Relaxed surfaces of Mo6C8Ti2V2ZnGe3 (Aem2)

Miller indices refer to the conventional cell with roughly a = 16.6 Å, b = 6.0 Å, c = 10.4 Å. A slab's termination, or an adsorbate's site, needn't be the most stable one. Unless it was free, the lattice is the bulk crystal's, which may come from another functional.

A (100) slab (16 C, 6 Ge, 12 Mo, 4 Ti, 4 V and 2 Zn atoms), relaxed in r2SCAN:
44
Lattice="6.0037 0 0 3.0037 5.1983 0 0 0 28.866" pbc="T T F"
Ge 3.762 2.057 7.19
Ge 5.312 4.798 7.237
Ge 8.167 4.827 7.19
Zn 6.711 2.141 7.365
Mo 2.266 3.04 9.424
Mo 0.755 0.413 9.473
Mo 3.749 0.431 9.485
Mo 5.239 3.046 9.473
C 6.775 2.177 10.642
C 3.74 2.169 10.655
C 5.264 4.77 10.663
C 8.253 4.752 10.655
V 2.261 1.312 11.828
V 6.771 3.9 11.828
Ti 5.258 1.302 11.904
Ti 3.756 3.9 11.907
C 3.73 0.42 13.11
C 0.777 0.452 13.133
C 2.227 3.018 13.107
C 5.284 3.046 13.133
Mo 3.749 2.164 14.433
Mo 6.76 2.169 14.436
Mo 5.26 4.768 14.43
Mo 8.253 4.763 14.433
C 0.78 0.447 15.733
C 5.281 3.051 15.733
C 3.727 0.418 15.759
C 2.23 3.019 15.756
V 2.267 1.301 17.038
Ti 5.256 1.301 16.959
Ti 3.758 3.901 16.962
V 6.765 3.911 17.038
C 3.75 2.153 18.211
C 6.764 2.171 18.203
C 5.275 4.776 18.224
C 8.244 4.769 18.211
Mo 0.735 0.447 19.393
Mo 3.766 0.441 19.442
Mo 2.249 3.03 19.381
Mo 5.258 3.012 19.393
Zn 5.211 4.74 21.501
Ge 6.812 2.199 21.629
Ge 3.663 2.228 21.676
Ge 8.266 4.657 21.676

A (100) slab with F added as an adsorbate (16 C, 1 F, 6 Ge, 12 Mo, 4 Ti, 4 V and 2 Zn atoms), relaxed in r2SCAN with the first 24 atoms held:
45
Lattice="-3 5.1983 0 -6.0037 0 0 0 0 28.866" pbc="T T F"
Ge -2.242 2.057 5.94
Ge -3.84 4.827 5.94
Ge -6.695 4.798 5.987
Zn -5.296 2.141 6.115
Mo -5.249 0.413 8.223
Mo -2.255 0.431 8.235
Mo -6.769 3.046 8.223
Mo -3.737 3.04 8.174
C -5.233 2.177 9.392
C -2.263 2.169 9.405
C -6.744 4.77 9.413
C -3.754 4.752 9.405
V -3.743 1.312 10.578
V -5.237 3.9 10.578
Ti -6.749 1.302 10.654
Ti -8.251 3.9 10.657
C -2.273 0.42 11.86
C -5.226 0.452 11.883
C -6.724 3.046 11.883
C -3.777 3.018 11.857
Mo -5.247 2.169 13.186
Mo -2.254 2.164 13.183
Mo -6.747 4.768 13.18
Mo -3.754 4.763 13.183
C -5.224 0.449 14.485
C -2.278 0.421 14.508
C -6.728 3.049 14.486
C -3.773 3.016 14.506
Ti -6.751 1.301 15.701
Ti -8.251 3.901 15.706
V -3.741 1.304 15.787
V -5.252 3.908 15.776
C -5.259 2.183 16.955
C -2.243 2.167 16.965
C -6.736 4.748 16.967
C -3.769 4.763 16.959
Mo -5.247 0.453 18.128
Mo -2.257 0.449 18.177
Mo -6.749 3.007 18.159
Mo -3.76 3.013 18.165
Ge -3.738 4.819 20.066
Zn -6.777 4.819 20.247
Ge -5.115 2.127 20.423
Ge -2.391 2.166 20.448
F -3.777 4.773 21.818

A (100) slab with F added as an adsorbate (16 C, 1 F, 6 Ge, 12 Mo, 4 Ti, 4 V and 2 Zn atoms), relaxed in r2SCAN with the first 24 atoms held:
45
Lattice="-3 5.1983 0 -6.0037 0 0 0 0 28.866" pbc="T T F"
Ge -2.242 2.057 5.94
Ge -3.84 4.827 5.94
Ge -6.695 4.798 5.987
Zn -5.296 2.141 6.115
Mo -5.249 0.413 8.223
Mo -2.255 0.431 8.235
Mo -6.769 3.046 8.223
Mo -3.737 3.04 8.174
C -5.233 2.177 9.392
C -2.263 2.169 9.405
C -6.744 4.77 9.413
C -3.754 4.752 9.405
V -3.743 1.312 10.578
V -5.237 3.9 10.578
Ti -6.749 1.302 10.654
Ti -8.251 3.9 10.657
C -2.273 0.42 11.86
C -5.226 0.452 11.883
C -6.724 3.046 11.883
C -3.777 3.018 11.857
Mo -5.247 2.169 13.186
Mo -2.254 2.164 13.183
Mo -6.747 4.768 13.18
Mo -3.754 4.763 13.183
C -5.225 0.444 14.482
C -2.277 0.415 14.51
C -6.726 3.043 14.481
C -3.775 3.021 14.503
Ti -0.745 1.29 15.715
Ti -2.252 3.888 15.716
V -3.732 1.279 15.793
V -5.223 3.889 15.797
C -2.263 2.139 16.96
C -5.236 2.153 16.958
C -6.732 4.793 16.965
C -3.761 4.757 16.985
Mo -5.256 0.434 18.138
Mo -6.757 3.039 18.118
Mo -2.251 0.437 18.168
Mo -3.76 3.018 18.169
Ge -5.407 2.044 20.223
Ge -2.132 2.056 20.241
Zn -6.748 4.961 20.352
Ge -3.777 3.744 21.092
F -6.806 4.554 22.094

A (100) slab (16 C, 6 Ge, 12 Mo, 4 Ti, 4 V and 2 Zn atoms), relaxed in r2SCAN with the first 24 atoms held:
44
Lattice="-3 5.1983 0 -6.0037 0 0 0 0 28.866" pbc="T T F"
Ge -2.242 2.057 5.94
Ge -3.84 4.827 5.94
Ge -6.695 4.798 5.987
Zn -5.296 2.141 6.115
Mo -5.249 0.413 8.223
Mo -2.255 0.431 8.235
Mo -6.769 3.046 8.223
Mo -3.737 3.04 8.174
C -5.233 2.177 9.392
C -2.263 2.169 9.405
C -6.744 4.77 9.413
C -3.754 4.752 9.405
V -3.743 1.312 10.578
V -5.237 3.9 10.578
Ti -6.749 1.302 10.654
Ti -8.251 3.9 10.657
C -2.273 0.42 11.86
C -5.226 0.452 11.883
C -6.724 3.046 11.883
C -3.777 3.018 11.857
Mo -5.247 2.169 13.186
Mo -2.254 2.164 13.183
Mo -6.747 4.768 13.18
Mo -3.754 4.763 13.183
C -5.225 0.445 14.484
C -2.274 0.417 14.51
C -6.727 3.046 14.481
C -3.775 3.023 14.504
Ti -6.75 1.294 15.711
Ti -2.25 3.894 15.712
V -3.735 1.277 15.797
V -5.227 3.901 15.786
C -2.264 2.147 16.962
C -5.232 2.159 16.955
C -6.733 4.792 16.965
C -3.764 4.761 16.972
Mo -5.264 0.441 18.144
Mo -6.752 3.037 18.108
Mo -2.246 0.441 18.186
Mo -3.761 3.029 18.162
Zn -6.779 4.816 20.249
Ge -5.364 2.097 20.291
Ge -2.146 2.165 20.323
Ge -3.82 4.11 20.733
